Relaxed structures: Fd-3m Ge(111) on P-3m1 CaMg2N2(0001)

3 cells of Ge(111) on 4 of CaMg2N2(0001), with [11-2] along [11-20]; the film is strained by +1.7% and +1.7% in the plane and −0.8% along its normal. The learned potential PET-MAD placed the film on the substrate, for up to three pairs of terminations. DFT then relaxed up to 6 Å on each side of the interface, with the rest of the substrate held and the rest of the film rigid, and the same atoms of each slab alone.

The strained slab of Fd-3m Ge(111) alone (Ge42H3), relaxed in r2SCAN+rVV10:
45
Lattice="7.0463 0 0 -3.5231 6.1023 0 0 0 35.84" pbc="T T F"
Ge 3.524 4.076 6.803
Ge 3.524 0.008 7.689
Ge 0.003 2.042 7.693
Ge 2.427 2.172 8.046
Ge -1.321 4.077 8.044
Ge 2.425 5.983 8.045
Ge 5.878 0.013 10.542
Ge 2.356 2.044 10.543
Ge -1.164 4.079 10.542
Ge 1.185 0.017 11.333
Ge 4.709 2.041 11.334
Ge 1.177 4.08 11.334
Ge 1.185 0.014 13.799
Ge 4.708 2.048 13.799
Ge 1.185 4.082 13.799
Ge 3.534 0.014 14.587
Ge 0.011 2.048 14.587
Ge 3.534 4.082 14.587
Ge 3.534 0.014 17.04
Ge 0.011 2.048 17.04
Ge 3.534 4.082 17.04
Ge 5.883 0.014 17.828
Ge 2.359 2.048 17.828
Ge -1.164 4.082 17.828
Ge 5.883 0.014 20.281
Ge 2.36 2.048 20.281
Ge -1.163 4.082 20.281
Ge 1.185 0.014 21.069
Ge 4.708 2.048 21.069
Ge 1.185 4.082 21.069
Ge 1.191 0.015 23.519
Ge 4.714 2.049 23.519
Ge 1.191 4.083 23.519
Ge 3.541 0.015 24.312
Ge 0.017 2.049 24.312
Ge 3.54 4.083 24.312
Ge 3.54 0.016 26.761
Ge 0.017 2.05 26.761
Ge 3.54 4.085 26.761
Ge 5.889 0.017 27.509
Ge 2.366 2.051 27.509
Ge -1.157 4.085 27.509
H 5.891 0.017 29.052
H 2.368 2.051 29.052
H -1.155 4.085 29.052
